Relaxed structures from a DFT study of interstitial H in amorphous In-Ga-Zn oxide (In:Ga:Zn = 1:1:2)

They can include metastable forms and reference structures, such as a clean host or a free molecule. Learned potentials proposed many of the starting structures, and made any amorphous part.

A periodic cell (Ga18HIn18O90Zn36, charge +1), relaxed in r2SCAN:
163
Lattice="12.7258 0 0 0 12.7258 0 0 0 12.7258" pbc="T T T"
O 4.449 4.16 0.085
O 7.2 11.798 0.128
In 3.496 2.3 0.192
Zn 10.804 7.262 0.184
Ga 0.677 8.854 0.342
O 12.426 1.036 0.369
O 9.97 12.226 0.445
O 9.941 2.437 0.461
Zn 0.819 5.589 0.651
O 7.479 7.884 0.728
O 12.367 10.355 0.811
Ga 8.321 3.114 1.043
O 12.58 7.325 1.007
O 2.312 8.494 1.024
In 0.957 12.168 1.078
O 7.046 1.776 1.238
Zn 3.512 9.959 1.16
O 2.154 1.243 1.413
O 12.304 4.328 1.425
O 2.64 5.558 1.563
Zn 8.483 11.618 1.615
Zn 10.772 0.892 1.687
Zn 0.442 2.503 1.749
O 9.533 9.796 1.696
O 5.442 9.887 1.827
O 5.832 5.791 1.91
Ga 4.312 4.736 2.04
Ga 8.802 8.152 2.074
O 10.218 6.93 2.171
O 4.188 2.811 2.363
Zn 10.624 4.961 2.367
In 5.826 7.832 2.397
O 2.461 11.088 2.356
O 8.903 4.019 2.53
Zn 2.487 7.25 2.533
In 11.192 10.677 2.683
Zn 3.124 0.175 2.813
Zn 5.888 1.774 2.804
O 4.994 0.093 2.91
Zn 12.049 7.506 2.904
O 11.713 1.935 2.991
O 0.021 12.087 2.996
Ga 5.74 11.177 3.2
O 10.003 12.313 3.187
O 7.504 11.603 3.316
O 4.069 7.752 3.468
O 7.613 8.104 3.465
O 1.421 2.932 3.55
O 12.041 9.166 3.799
Ga 3.207 3.068 3.94
O 0.996 6.795 3.893
O 3.749 4.836 3.974
O 6.405 3.064 4.147
Ga 8.011 3.891 4.115
Zn 0.255 1.003 4.231
O 11.36 4.736 4.233
In 0.745 4.756 4.207
In 1.206 10.762 4.183
Zn 10.821 2.776 4.428
O 2.09 0.109 4.547
Ga 8.894 11.711 4.5
O 5.256 10.445 4.772
O 9.03 2.655 5.104
O 8.376 5.362 5.11
O 2.073 9.214 5.221
In 4.113 8.797 5.297
Zn 4.454 5.973 5.364
In 7.811 7.365 5.381
O 9.439 10.207 5.42
O 3.576 2.354 5.625
Zn 10.363 5.629 5.618
Ga 1.392 7.525 5.671
O 5.733 7.465 5.732
O 12.475 10.93 5.721
O 11.978 1.892 5.832
Zn 5.529 3.121 5.853
O 9.881 7.465 5.927
In 11.305 9.156 5.9
Ga 2.975 0.583 6.082
O 8.86 12.717 6.098
O 1.292 4.473 6.166
Ga 8.179 1.701 6.399
O 2.988 6.971 6.433
H 8.103 4.776 6.511
O 12.53 7.507 6.537
Zn 5.682 11.041 6.548
Zn 10.761 0.877 6.835
O 4.947 4.681 6.821
O 4.479 12.518 6.798
O 6.467 1.795 6.9
Zn 12.676 3.317 7.027
In 2.949 3.843 7.327
O 11.012 4.557 7.306
O 4.454 9.601 7.307
O 1.739 0.295 7.386
O 7.952 4.323 7.4
In 9.144 10.895 7.414
Zn 0.302 11.7 7.353
O 7.623 7.133 7.58
Zn 6.107 8.426 7.648
O 7.1 10.258 7.646
Zn 9.401 7.64 7.924
O 11.141 12.124 7.914
Ga 5.278 0.902 8.042
O 9.263 1.909 7.967
Zn 12.009 6.308 8.033
O 10.388 9.323 8.083
Ga 9.564 3.77 8.175
In 6.362 5.485 8.354
Zn 3.281 6.782 8.407
O 3.992 2.141 8.471
O 1.22 2.972 8.47
In 2.981 10.256 8.503
O 0.975 10.389 8.638
O 5.221 7.178 8.912
O 3.238 4.925 9.135
O 0.804 6.126 9.09
O 6.316 0.043 9.237
In 2.212 1.177 9.263
O 10.527 6.896 9.342
Zn 8.068 0.912 9.355
O 8.849 11.802 9.365
Zn 6.982 10.956 9.548
O 2.958 8.416 9.677
O 3.376 11.987 9.706
Ga 10.663 12.193 9.675
O 6.103 4.076 9.844
O 9.301 4.109 9.928
Zn 10.985 8.88 9.982
Zn 4.327 3.505 10.06
In 1.325 4.338 10.143
O 0.573 0.318 10.24
Zn 1.324 7.418 10.396
O 10.665 1.069 10.536
Ga 9.545 5.835 10.565
O 11.331 10.809 10.649
In 0.717 10.924 10.616
In 4.839 8.385 10.653
Zn 7.62 3.457 10.778
O 6.721 9.494 10.801
O 2.769 2.623 10.932
O 7.864 6.563 10.853
O 7.703 1.504 11.223
O 12.544 3.285 11.223
O 0.385 8.857 11.231
Ga 12.343 1.475 11.287
Zn 8.151 8.363 11.525
Ga 3.739 11.846 11.496
O 1.674 5.844 11.649
O 10.046 8.675 11.767
Zn 9.426 0.926 12.001
O 4.386 10.177 11.983
O 10.532 5.6 12.071
O 4.678 0.593 12.239
O 4.909 7.028 12.169
O 2.031 11.454 12.163
Zn 3.44 5.814 12.371
Ga 6.53 0.72 12.498
Zn 11.175 3.85 12.47
O 7.73 4.259 12.518
Zn 10.559 10.467 12.504
In 6.633 5.949 12.614
Zn 6.217 10.209 12.702

A periodic cell (Ga18HIn18O90Zn36, charge +1), relaxed in HSE06:
163
Lattice="12.7258 0 0 0 12.7258 0 0 0 12.7258" pbc="T T T"
O 4.423 4.125 0.111
O 7.188 11.801 0.141
In 3.485 2.283 0.182
Zn 10.814 7.258 0.173
O 12.431 1.028 0.364
O 9.934 2.446 0.449
Ga 0.691 8.864 0.364
O 9.963 12.226 0.436
Zn 0.835 5.599 0.663
O 7.484 7.891 0.746
O 12.372 10.361 0.823
Ga 8.317 3.117 1.034
O 12.585 7.333 1.005
O 2.306 8.509 1.079
In 0.959 12.178 1.087
O 7.05 1.778 1.236
Zn 3.513 9.964 1.18
O 2.15 1.254 1.412
O 12.296 4.33 1.399
O 2.65 5.566 1.569
Zn 8.489 11.608 1.614
Zn 10.775 0.894 1.674
O 9.54 9.792 1.706
Zn 0.434 2.516 1.757
O 5.442 9.875 1.848
O 5.814 5.807 1.895
Ga 4.313 4.721 2.039
Ga 8.81 8.153 2.085
O 10.22 6.931 2.156
O 4.179 2.8 2.384
Zn 10.624 4.96 2.359
In 5.835 7.828 2.425
O 2.454 11.108 2.357
O 8.902 4.015 2.521
Zn 2.506 7.241 2.561
In 11.195 10.674 2.681
Zn 3.131 0.183 2.813
Zn 5.882 1.774 2.799
O 5 0.085 2.923
Zn 12.051 7.512 2.897
O 11.716 1.925 2.992
O 0.021 12.075 3
Ga 5.748 11.175 3.21
O 10.006 12.3 3.177
O 7.51 11.592 3.323
O 4.093 7.731 3.497
O 7.622 8.076 3.473
O 1.413 2.971 3.55
O 12.011 9.164 3.799
Ga 3.195 3.085 3.943
O 0.989 6.784 3.906
O 3.768 4.834 3.97
O 6.416 3.059 4.145
Ga 8.019 3.879 4.106
Zn 0.246 0.996 4.236
O 11.359 4.736 4.23
In 0.73 4.763 4.243
In 1.213 10.78 4.185
Zn 10.832 2.773 4.433
Ga 8.901 11.719 4.496
O 2.088 0.118 4.551
O 5.261 10.436 4.774
O 9.033 2.647 5.096
O 8.374 5.347 5.104
O 2.086 9.209 5.159
In 4.115 8.805 5.301
Zn 4.436 5.99 5.363
In 7.804 7.334 5.381
O 9.461 10.233 5.427
O 3.559 2.364 5.624
Zn 10.352 5.621 5.619
O 5.736 7.479 5.736
Ga 1.387 7.552 5.662
O 12.51 10.897 5.734
O 11.972 1.889 5.841
Zn 5.516 3.123 5.837
O 9.874 7.466 5.912
In 11.299 9.159 5.889
Ga 2.974 0.59 6.084
O 8.848 12.724 6.093
O 1.295 4.464 6.179
Ga 8.174 1.71 6.394
O 2.976 6.996 6.43
H 8.101 4.767 6.5
O 12.532 7.528 6.537
Zn 5.665 11.041 6.55
Zn 10.742 0.882 6.846
O 4.931 4.685 6.812
O 4.493 12.544 6.773
O 6.468 1.813 6.893
Zn 12.674 3.312 7.039
In 2.943 3.831 7.329
O 11.003 4.56 7.31
O 4.435 9.61 7.308
O 1.749 0.294 7.389
O 7.947 4.323 7.386
In 9.131 10.9 7.402
Zn 0.314 11.684 7.368
O 7.617 7.108 7.566
Zn 6.106 8.418 7.631
O 7.097 10.252 7.639
Zn 9.392 7.639 7.899
O 11.15 12.126 7.908
Ga 5.285 0.913 8.026
O 9.257 1.918 7.96
Zn 12.014 6.327 8.039
O 10.358 9.332 8.069
Ga 9.552 3.779 8.172
In 6.346 5.474 8.327
Zn 3.3 6.782 8.399
O 3.984 2.13 8.462
O 1.226 2.967 8.475
In 2.996 10.241 8.546
O 1.002 10.391 8.661
O 5.236 7.173 8.906
O 3.222 4.922 9.117
O 0.778 6.121 9.127
O 6.319 0.041 9.209
In 2.211 1.171 9.26
O 10.508 6.911 9.33
O 8.856 11.798 9.348
Zn 8.067 0.903 9.36
Zn 6.983 10.952 9.532
O 2.988 8.402 9.687
O 3.385 11.975 9.717
Ga 10.67 12.18 9.663
O 6.096 4.071 9.809
O 9.277 4.131 9.915
Zn 4.319 3.501 10.032
Zn 10.934 8.896 9.962
In 1.321 4.334 10.14
O 0.586 0.311 10.241
Zn 1.341 7.409 10.422
O 10.675 1.045 10.534
Ga 9.543 5.848 10.558
O 11.342 10.8 10.635
In 0.72 10.921 10.627
In 4.86 8.365 10.653
Zn 7.599 3.477 10.783
O 6.707 9.499 10.805
O 2.776 2.608 10.924
O 7.877 6.578 10.887
O 7.695 1.508 11.22
O 12.548 3.267 11.201
Ga 12.349 1.462 11.283
O 0.446 8.874 11.261
Zn 8.149 8.379 11.543
Ga 3.733 11.843 11.506
O 1.69 5.819 11.651
O 10.048 8.687 11.765
Zn 9.43 0.936 11.994
O 4.373 10.175 11.994
O 10.531 5.602 12.054
O 4.924 6.996 12.136
O 4.679 0.589 12.244
O 2.022 11.477 12.166
Zn 11.187 3.853 12.446
Zn 3.455 5.791 12.381
Ga 6.532 0.723 12.503
O 7.692 4.26 12.528
Zn 10.579 10.474 12.504
In 6.661 5.981 12.637
Zn 6.194 10.222 12.712

A periodic cell (Ga18HIn18O90Zn36, charge +1), relaxed in r2SCAN:
163
Lattice="12.7258 0 0 0 12.7258 0 0 0 12.7258" pbc="T T T"
In 6.597 6.003 0.042
Zn 6.242 10.154 0.022
In 3.504 2.202 0.103
O 7.198 11.78 0.086
O 4.379 4.055 0.224
Zn 10.804 7.292 0.158
Ga 0.694 8.848 0.243
O 12.475 1.02 0.364
O 9.895 2.416 0.444
O 9.977 12.211 0.353
Zn 0.751 5.588 0.577
O 7.58 7.823 0.617
O 12.378 10.339 0.743
O 2.353 8.44 0.809
Ga 8.293 3.126 1.036
O 12.594 7.343 0.977
In 1.002 12.141 1.055
O 6.994 1.807 1.178
O 2.224 1.253 1.427
O 12.291 4.29 1.355
O 2.566 5.513 1.525
Zn 3.597 9.707 1.53
Zn 8.514 11.579 1.547
Zn 10.781 0.86 1.624
O 9.542 9.754 1.659
Zn 0.457 2.518 1.757
O 5.601 9.759 1.871
O 5.629 5.866 1.983
Ga 8.806 8.102 2.028
Ga 4.208 4.666 2.082
O 10.251 6.902 2.123
Zn 10.68 4.954 2.365
Zn 2.414 7.237 2.388
O 2.453 11.044 2.361
O 8.885 4.091 2.509
In 11.22 10.636 2.611
O 4.43 2.835 2.694
O 5.024 12.697 2.73
Zn 3.17 0.13 2.802
Zn 6.03 1.574 2.895
O 11.697 1.913 2.945
Zn 12.025 7.482 2.891
In 5.77 7.766 2.862
O 0.031 12.084 2.939
O 10.038 12.277 3.089
O 3.775 8.268 3.237
Ga 5.813 11.115 3.17
O 7.555 11.585 3.261
O 7.746 7.92 3.486
O 1.412 2.922 3.567
O 1.027 6.88 3.848
O 12.039 9.151 3.793
O 3.382 4.887 4.024
Ga 3.209 3.009 4.051
Ga 7.997 3.812 4.067
Zn 0.264 0.987 4.18
O 7.269 2.127 4.242
In 0.931 4.826 4.229
O 11.509 4.768 4.189
In 1.208 10.816 4.175
Zn 10.93 2.814 4.386
Ga 8.941 11.731 4.436
O 2.121 0.113 4.517
O 5.33 10.444 4.771
O 7.022 5.044 4.941
O 5.614 7.397 5.089
Zn 4.412 5.875 5.327
In 4.099 8.86 5.305
O 9.311 3.283 5.359
In 7.703 7.008 5.392
O 2.088 9.419 5.394
O 9.474 10.25 5.412
Ga 1.433 7.693 5.552
Zn 10.382 5.21 5.732
O 12.441 10.988 5.666
O 12.001 1.785 5.789
O 3.262 2.402 5.763
O 9.785 7.008 5.83
O 8.863 0.134 5.935
In 11.316 9.194 5.873
Ga 8.08 1.822 5.971
Ga 2.981 0.581 6.073
O 1.104 4.638 6.332
O 3.005 7.089 6.349
O 12.584 7.555 6.439
Zn 5.691 11.182 6.509
O 4.678 0.06 6.566
Zn 6.449 4.143 6.652
Zn 10.62 0.944 6.811
O 6.621 2.247 6.995
O 4.737 4.936 6.986
Zn 12.681 3.07 7.057
In 2.945 3.819 7.328
O 4.51 9.681 7.288
Zn 0.26 11.697 7.328
O 1.891 0.066 7.431
O 11.118 4.387 7.4
Zn 12.617 5.867 7.367
In 9.167 10.904 7.399
O 7.602 7.473 7.484
O 8.063 4.808 7.631
O 7.104 10.488 7.647
O 9.216 1.969 7.841
Zn 9.55 7.461 7.763
Ga 5.396 1.168 7.86
Zn 6.221 8.75 7.857
O 10.409 9.257 7.926
O 11.107 12.157 7.861
Ga 9.496 3.785 8.191
Zn 3.627 6.708 8.238
In 2.905 10.202 8.405
O 4.02 2.202 8.499
O 1.252 2.873 8.461
O 0.905 10.326 8.582
In 6.849 5.931 8.958
O 5.343 7.373 8.971
O 6.328 0.192 9.076
O 3.014 5.025 9.125
Zn 8.083 1.019 9.182
In 2.32 1.087 9.264
O 0.27 6.059 9.265
O 8.847 11.859 9.328
O 10.489 6.902 9.378
H 12.049 6.285 9.496
O 2.947 8.332 9.563
Zn 6.959 11.131 9.585
Ga 10.656 12.207 9.637
O 3.381 11.849 9.714
O 6.073 4.242 9.939
Zn 10.991 8.837 9.898
Zn 4.308 3.638 9.965
O 9.316 4.041 10.009
O 0.609 0.305 10.195
In 1.281 4.221 10.174
Zn 1.427 7.373 10.351
O 10.692 1.06 10.525
Ga 9.595 5.79 10.571
O 11.321 10.778 10.552
In 0.707 10.896 10.557
O 7.882 6.563 10.73
In 4.746 8.453 10.726
O 6.719 9.547 10.741
Zn 7.566 3.45 10.819
O 2.788 2.644 10.887
O 0.374 8.802 11.133
O 7.675 1.498 11.16
O 12.516 3.235 11.227
Ga 12.365 1.421 11.277
Zn 8.15 8.399 11.459
Ga 3.734 11.727 11.515
O 1.659 5.803 11.582
O 10.049 8.674 11.71
Zn 9.387 0.926 11.936
O 4.896 6.857 11.984
O 10.573 5.6 12.072
O 4.404 10.103 12.056
O 1.996 11.439 12.112
O 4.673 0.525 12.17
Zn 3.417 5.727 12.366
Zn 10.566 10.457 12.424
Ga 6.526 0.703 12.462
Zn 11.129 3.807 12.455
O 7.703 4.33 12.548

A periodic cell (Ga18HIn18O90Zn36, charge +1), relaxed in HSE06:
163
Lattice="12.7258 0 0 0 12.7258 0 0 0 12.7258" pbc="T T T"
Zn 6.207 10.186 0.022
In 3.485 2.186 0.07
In 6.604 6.011 0.071
O 7.188 11.79 0.104
O 4.352 4.022 0.243
Zn 10.809 7.287 0.155
Ga 0.708 8.859 0.257
O 9.975 12.205 0.345
O 12.484 1.016 0.358
O 9.89 2.423 0.436
Zn 0.759 5.601 0.584
O 7.605 7.799 0.625
O 12.387 10.346 0.749
O 2.349 8.45 0.85
Ga 8.292 3.127 1.034
O 12.597 7.356 0.977
In 1.009 12.15 1.058
O 6.992 1.815 1.174
O 12.285 4.295 1.338
O 2.233 1.26 1.417
O 2.574 5.517 1.521
Zn 8.524 11.559 1.547
Zn 10.789 0.857 1.612
Zn 3.59 9.694 1.599
O 9.556 9.74 1.668
Zn 0.447 2.529 1.767
O 5.596 9.755 1.88
O 5.61 5.874 1.981
Ga 8.812 8.096 2.043
Ga 4.202 4.655 2.083
O 10.257 6.902 2.121
Zn 10.676 4.953 2.365
Zn 2.418 7.223 2.41
O 2.452 11.065 2.366
O 8.879 4.082 2.511
In 11.23 10.633 2.603
O 4.433 2.852 2.737
Zn 3.182 0.143 2.796
O 5.035 12.69 2.76
Zn 6.019 1.584 2.889
O 11.7 1.9 2.946
Zn 12.021 7.498 2.893
In 5.773 7.757 2.876
O 0.037 12.076 2.936
O 10.045 12.261 3.079
O 3.792 8.255 3.245
Ga 5.824 11.109 3.181
O 7.57 11.55 3.269
O 7.74 7.897 3.487
O 1.408 2.947 3.569
O 12.02 9.162 3.801
O 1.014 6.867 3.854
O 3.362 4.907 4.021
Ga 3.196 3.038 4.065
Ga 7.991 3.802 4.065
Zn 0.257 0.982 4.189
O 7.269 2.121 4.236
O 11.505 4.752 4.187
In 1.227 10.842 4.174
In 0.911 4.827 4.251
Zn 10.937 2.805 4.39
Ga 8.954 11.734 4.431
O 2.127 0.129 4.516
O 5.329 10.432 4.774
O 7.019 5.029 4.942
O 5.611 7.397 5.094
Zn 4.39 5.886 5.332
In 4.098 8.858 5.306
O 2.093 9.406 5.329
O 9.301 3.269 5.353
In 7.691 6.982 5.39
O 9.511 10.276 5.422
Ga 1.427 7.701 5.541
Zn 10.357 5.174 5.725
O 12.491 10.998 5.677
O 11.991 1.788 5.8
O 3.246 2.419 5.766
O 9.755 6.961 5.816
O 8.859 0.14 5.922
In 11.353 9.242 5.88
Ga 8.067 1.817 5.96
Ga 2.974 0.602 6.074
O 1.091 4.652 6.34
O 2.995 7.11 6.35
O 12.58 7.577 6.431
Zn 5.669 11.18 6.509
O 4.659 0.06 6.572
Zn 6.427 4.138 6.657
Zn 10.603 0.94 6.814
O 6.608 2.236 6.978
O 4.707 4.929 6.978
Zn 12.667 3.084 7.066
In 2.926 3.818 7.332
O 4.5 9.674 7.288
Zn 0.283 11.714 7.347
O 1.865 0.138 7.424
O 11.102 4.389 7.404
Zn 12.606 5.889 7.374
In 9.157 10.898 7.392
O 7.6 7.461 7.472
O 8.039 4.797 7.641
O 7.103 10.482 7.637
Zn 9.554 7.459 7.726
O 9.204 1.97 7.843
Zn 6.224 8.738 7.834
Ga 5.39 1.164 7.858
O 10.401 9.262 7.904
O 11.111 12.155 7.855
Ga 9.479 3.783 8.189
Zn 3.648 6.691 8.232
O 4.013 2.196 8.494
O 1.248 2.892 8.466
In 2.939 10.172 8.462
O 0.951 10.345 8.593
In 6.862 5.935 8.97
O 5.359 7.368 8.972
O 6.328 0.184 9.062
O 3.007 5.019 9.12
Zn 8.078 1.008 9.184
In 2.31 1.097 9.257
O 0.273 6.068 9.272
O 8.855 11.849 9.311
O 10.489 6.91 9.358
H 12.059 6.293 9.502
O 2.978 8.317 9.582
Zn 6.967 11.12 9.572
Ga 10.661 12.196 9.625
O 3.378 11.854 9.71
Zn 4.311 3.638 9.933
O 6.077 4.245 9.925
Zn 10.957 8.842 9.878
O 9.31 4.053 10
O 0.618 0.304 10.197
In 1.284 4.221 10.176
Zn 1.438 7.372 10.367
O 10.701 1.037 10.526
O 11.335 10.771 10.534
Ga 9.606 5.798 10.553
In 0.712 10.901 10.56
O 7.897 6.564 10.719
In 4.775 8.431 10.732
O 6.725 9.543 10.749
Zn 7.562 3.467 10.829
O 2.786 2.637 10.871
O 7.67 1.501 11.16
O 12.522 3.225 11.211
O 0.425 8.823 11.152
Ga 12.369 1.414 11.273
Zn 8.153 8.391 11.473
Ga 3.727 11.727 11.508
O 1.669 5.789 11.58
O 10.056 8.679 11.702
Zn 9.391 0.932 11.934
O 4.916 6.831 11.972
O 4.403 10.1 12.011
O 10.572 5.604 12.055
O 1.992 11.461 12.11
O 4.673 0.521 12.168
Zn 11.137 3.812 12.436
Zn 3.428 5.713 12.376
Zn 10.587 10.458 12.416
Ga 6.526 0.71 12.466
O 7.679 4.333 12.563

A periodic cell (Ga18HIn18O90Zn36, charge +1), relaxed in r2SCAN:
163
Lattice="12.7258 0 0 0 12.7258 0 0 0 12.7258" pbc="T T T"
In 3.514 2.212 0.141
O 4.387 4.091 0.124
In 6.576 6.02 0.097
Zn 10.717 7.324 0.106
Ga 0.646 8.845 0.12
Zn 6.266 10.139 0.088
O 7.21 11.766 0.096
O 12.45 1.084 0.335
O 9.898 2.458 0.439
O 9.98 12.233 0.378
Zn 0.724 5.627 0.507
O 7.56 7.861 0.587
O 2.301 8.436 0.723
O 12.353 10.346 0.672
O 12.521 7.362 0.816
Ga 8.29 3.137 1.048
In 0.936 12.148 1.002
O 7.012 1.787 1.156
O 12.278 4.318 1.342
O 2.188 1.206 1.391
O 2.547 5.519 1.433
Zn 3.537 9.748 1.369
Zn 8.484 11.593 1.577
Zn 10.755 0.887 1.658
Zn 0.398 2.521 1.73
O 9.483 9.753 1.654
O 5.516 9.716 1.885
Ga 4.175 4.671 1.987
O 5.604 5.877 2.024
Ga 8.747 8.104 2.034
O 10.2 6.907 2.081
Zn 2.316 7.262 2.345
O 2.369 10.998 2.319
Zn 10.66 4.966 2.38
O 4.343 2.746 2.483
O 8.859 4.083 2.547
In 11.176 10.642 2.542
Zn 3.105 0.079 2.757
Zn 5.958 1.504 2.795
Zn 12.009 7.492 2.761
O 4.955 12.619 2.836
In 5.641 7.803 2.923
O 12.688 12.104 2.91
O 11.645 1.959 2.978
O 9.959 12.263 3.072
Ga 5.735 11.022 3.24
O 3.631 8.226 3.329
O 7.484 11.509 3.297
O 1.401 2.912 3.527
O 7.664 7.869 3.468
O 0.871 6.78 3.552
O 12.034 9.164 3.703
Ga 3.212 2.925 3.939
O 3.504 4.788 3.903
Ga 7.968 3.754 4.099
In 0.947 4.855 4.058
In 1.148 10.78 4.101
Zn 0.259 1.065 4.169
O 7.103 2.115 4.186
O 11.491 4.757 4.215
Ga 8.905 11.652 4.429
O 2.048 0.107 4.47
Zn 10.872 2.871 4.456
O 5.275 10.178 4.76
O 6.939 4.984 4.959
Zn 4.878 5.5 5.017
O 5.55 7.301 5.108
O 9.185 3.076 5.381
In 7.669 6.978 5.375
In 3.909 8.618 5.415
O 9.504 10.217 5.41
O 3.362 2.304 5.649
Zn 10.954 5.768 5.736
O 2.312 9.968 5.698
O 12.514 10.731 5.729
Ga 7.959 1.678 5.835
O 12.018 1.889 5.82
O 9.733 7.237 5.805
In 11.283 9.026 5.786
O 8.832 0.063 5.928
Ga 2.984 0.488 6.008
O 1.296 4.716 6.204
H 1.541 9.623 6.176
Zn 5.697 10.996 6.428
O 12.284 7.146 6.524
O 4.645 12.605 6.57
Zn 10.608 1.057 6.822
Zn 6.459 4 6.793
O 2.848 7.251 6.768
O 4.747 4.892 6.871
Ga 1.231 6.477 6.933
O 6.606 2.096 6.992
Zn 12.682 3.282 7.019
In 3.043 3.668 7.265
O 4.568 9.566 7.325
Zn 0.257 11.713 7.289
O 1.849 0.128 7.378
O 11.072 4.477 7.418
In 9.225 10.951 7.375
O 7.515 7.426 7.469
O 8.023 4.809 7.6
O 7.161 10.452 7.631
Zn 9.372 7.696 7.767
O 11.127 12.215 7.806
Ga 5.38 0.992 7.85
O 9.236 1.946 7.913
Zn 6.212 8.732 7.946
O 10.457 9.29 7.965
Ga 9.445 3.765 8.105
Zn 3.93 6.412 8.153
O 1.284 2.921 8.375
Zn 11.705 6.105 8.374
In 2.996 10.245 8.401
O 4.046 2.1 8.452
O 0.97 10.345 8.511
O 0.83 6.162 8.795
In 6.878 5.894 9.007
O 6.327 0.143 9.135
O 3.232 4.85 9.112
O 5.354 7.317 9.075
Zn 8.072 1.01 9.181
In 2.3 1.085 9.228
O 10.326 6.93 9.348
O 8.89 11.869 9.315
Zn 7.008 11.1 9.561
Ga 10.696 12.285 9.597
O 3.397 11.912 9.705
O 6.142 4.112 9.838
O 2.954 8.662 9.828
O 9.296 4.057 9.946
Zn 11.066 8.923 9.913
Zn 4.392 3.476 10.001
In 1.403 4.25 10.085
O 0.591 0.329 10.159
Zn 1.491 7.444 10.216
O 10.709 1.12 10.517
In 0.754 10.9 10.484
O 11.362 10.872 10.535
Ga 9.533 5.759 10.597
O 6.701 9.55 10.73
Zn 7.605 3.421 10.839
O 7.856 6.565 10.763
In 4.751 8.495 10.799
O 2.808 2.583 10.876
O 0.278 8.79 10.998
O 7.706 1.479 11.16
Ga 12.392 1.487 11.238
O 12.567 3.308 11.152
Zn 8.134 8.424 11.446
O 1.625 5.852 11.47
Ga 3.737 11.767 11.509
O 10.026 8.734 11.652
Zn 9.43 0.946 11.941
O 10.565 5.604 12.046
O 4.888 6.888 12.039
O 4.425 10.184 12.144
O 1.987 11.449 12.079
O 4.69 0.545 12.191
Zn 3.38 5.764 12.296
Ga 6.547 0.686 12.433
Zn 11.167 3.82 12.427
Zn 10.551 10.519 12.364
O 7.689 4.343 12.557
